Relaxed structures from a DFT study of interstitial N at the coherent twin boundary on (111) in Ru (Fm-3m)

They can include metastable forms and reference structures, such as a clean host or a free molecule. Learned potentials proposed many of the starting structures, and made any amorphous part.

A guest at one site (NRu192), relaxed in r2SCAN:
193
Lattice="8.0305 -4.6364 0 0 9.2729 0 0 0 34.8831" pbc="T T T"
Ru 4.011 -2.309 0.045
Ru 6.656 -2.297 0.016
Ru 5.343 -0.001 0.045
Ru 4.052 2.339 0.016
Ru 6.696 2.328 0.045
Ru 0.006 4.628 0.045
Ru 2.671 4.628 0.045
Ru 5.364 4.635 0.045
Ru 1.339 6.912 0.016
N 1.339 0.773 1.133
Ru 5.363 -3.092 2.225
Ru 6.697 -0.781 2.225
Ru 5.344 1.545 2.225
Ru 4.01 3.855 2.225
Ru 0.005 6.19 2.225
Ru 2.673 6.19 2.225
Ru 7.948 -3.043 2.304
Ru 4.051 -0.794 2.254
Ru 2.759 1.593 2.304
Ru 6.656 3.843 2.254
Ru 1.339 3.905 2.254
Ru 1.339 8.405 2.304
Ru 2.689 -1.537 4.404
Ru 5.341 -1.538 4.421
Ru 4.014 0.758 4.404
Ru 6.692 0.773 4.416
Ru 0.013 3.097 4.404
Ru 2.664 3.097 4.404
Ru 5.366 3.098 4.421
Ru 8.019 3.099 4.404
Ru 1.339 5.394 4.421
Ru 4.015 5.409 4.416
Ru 6.694 5.395 4.404
Ru 1.339 0.773 4.462
Ru 6.692 -2.318 6.643
Ru 0.002 0.001 6.638
Ru 2.675 0.001 6.638
Ru 5.365 -0.003 6.638
Ru 8.028 0.011 6.638
Ru 1.339 2.315 6.638
Ru 4.015 2.318 6.643
Ru 6.684 2.31 6.638
Ru 2.68 4.647 6.638
Ru 5.343 4.633 6.638
Ru 4.024 6.946 6.638
Ru 1.339 6.954 6.643
Ru 5.354 -3.091 8.773
Ru 1.339 -0.773 8.774
Ru 4.016 -0.773 8.777
Ru 6.693 -0.773 8.773
Ru 0 1.546 8.774
Ru 2.677 1.546 8.774
Ru 5.354 1.545 8.773
Ru 1.339 3.864 8.777
Ru 4.015 3.864 8.773
Ru 6.692 3.863 8.777
Ru 0 6.182 8.773
Ru 2.677 6.182 8.773
Ru 4.016 -2.316 10.907
Ru 6.692 -2.318 10.912
Ru 2.679 -0.001 10.908
Ru 5.352 -0.002 10.907
Ru 1.339 2.32 10.908
Ru 4.016 2.318 10.912
Ru 6.692 2.32 10.907
Ru 0.002 4.636 10.907
Ru 2.675 4.636 10.907
Ru 5.355 4.635 10.907
Ru 8.029 4.635 10.908
Ru 1.339 6.954 10.912
Ru 6.692 -3.862 13.131
Ru 5.355 -1.546 13.132
Ru 8.029 -1.546 13.131
Ru 1.339 0.773 13.133
Ru 4.015 0.774 13.131
Ru 6.692 0.773 13.133
Ru 2.678 3.09 13.131
Ru 5.353 3.09 13.132
Ru 1.339 5.41 13.132
Ru 4.015 5.409 13.133
Ru 0.001 7.727 13.131
Ru 2.676 7.727 13.131
Ru 1.339 -0.772 15.295
Ru 4.015 -0.773 15.296
Ru 6.692 -0.772 15.295
Ru 0.001 1.545 15.295
Ru 2.676 1.545 15.295
Ru 5.354 1.545 15.295
Ru 1.339 3.864 15.296
Ru 4.015 3.864 15.295
Ru 6.692 3.864 15.296
Ru -0.001 6.181 15.295
Ru 2.678 6.181 15.295
Ru 5.353 6.181 15.295
Ru 4.015 -2.318 17.483
Ru 6.692 -2.318 17.483
Ru 0 0 17.483
Ru 2.677 0 17.483
Ru 5.354 0 17.483
Ru 1.339 2.318 17.483
Ru 4.015 2.318 17.483
Ru 6.692 2.318 17.483
Ru 0 4.636 17.483
Ru 2.677 4.636 17.483
Ru 5.354 4.636 17.483
Ru 1.339 6.955 17.483
Ru 6.692 -3.864 19.671
Ru 2.677 -1.546 19.671
Ru 5.354 -1.546 19.671
Ru 1.339 0.773 19.67
Ru 4.015 0.773 19.671
Ru 6.692 0.773 19.67
Ru 0 3.091 19.671
Ru 2.677 3.091 19.671
Ru 5.354 3.091 19.671
Ru 1.339 5.409 19.671
Ru 4.015 5.409 19.67
Ru 0 7.727 19.671
Ru 5.354 -3.091 21.834
Ru 1.339 -0.773 21.835
Ru 4.015 -0.773 21.834
Ru 6.692 -0.773 21.834
Ru 0 1.546 21.835
Ru 2.677 1.546 21.835
Ru 5.354 1.546 21.834
Ru 1.339 3.863 21.834
Ru 4.016 3.863 21.834
Ru 6.693 3.864 21.834
Ru 0.001 6.182 21.834
Ru 2.676 6.182 21.834
Ru 6.692 -2.318 24.056
Ru 0.002 0.001 24.056
Ru 2.675 0.001 24.056
Ru 5.354 0.001 24.057
Ru 8.03 0 24.057
Ru 1.339 2.316 24.056
Ru 4.016 2.318 24.056
Ru 6.693 2.317 24.057
Ru 2.678 4.636 24.057
Ru 5.353 4.637 24.057
Ru 1.339 6.954 24.056
Ru 4.015 6.954 24.057
Ru 6.693 -3.864 26.192
Ru 2.677 -1.545 26.192
Ru 5.353 -1.545 26.192
Ru 1.339 0.773 26.193
Ru 4.015 0.773 26.192
Ru 6.692 0.773 26.19
Ru 0 3.09 26.192
Ru 2.677 3.09 26.192
Ru 5.354 3.091 26.192
Ru 1.339 5.408 26.192
Ru 4.015 5.409 26.19
Ru 0.001 7.728 26.192
Ru 4.016 -2.316 28.328
Ru 6.692 -2.318 28.322
Ru 2.679 -0.001 28.329
Ru 5.352 -0.002 28.328
Ru 1.339 2.321 28.329
Ru 4.016 2.318 28.322
Ru 6.692 2.32 28.328
Ru 0.002 4.636 28.328
Ru 2.675 4.636 28.328
Ru 5.356 4.635 28.328
Ru 8.028 4.635 28.329
Ru 1.339 6.954 28.322
Ru 5.345 -3.086 30.549
Ru 8.027 -3.089 30.549
Ru 4.015 -0.773 30.545
Ru 6.684 -0.768 30.549
Ru 2.68 1.547 30.549
Ru 5.362 1.55 30.549
Ru 1.339 3.864 30.545
Ru 4.024 3.869 30.549
Ru 6.692 3.864 30.545
Ru 0 6.172 30.549
Ru 2.677 6.172 30.549
Ru 1.339 8.496 30.549
Ru 6.695 -3.851 32.725
Ru 5.367 -1.553 32.708
Ru 8.021 -1.555 32.725
Ru 1.339 0.773 32.669
Ru 4.013 0.786 32.725
Ru 6.692 0.773 32.713
Ru 2.687 3.082 32.725
Ru 5.34 3.083 32.708
Ru 1.339 5.425 32.708
Ru 4.015 5.409 32.713
Ru 0.013 7.723 32.725
Ru 2.664 7.723 32.725
Ru 2.761 -0.049 34.848
Ru 1.339 2.415 34.848
Ru 7.947 4.588 34.848
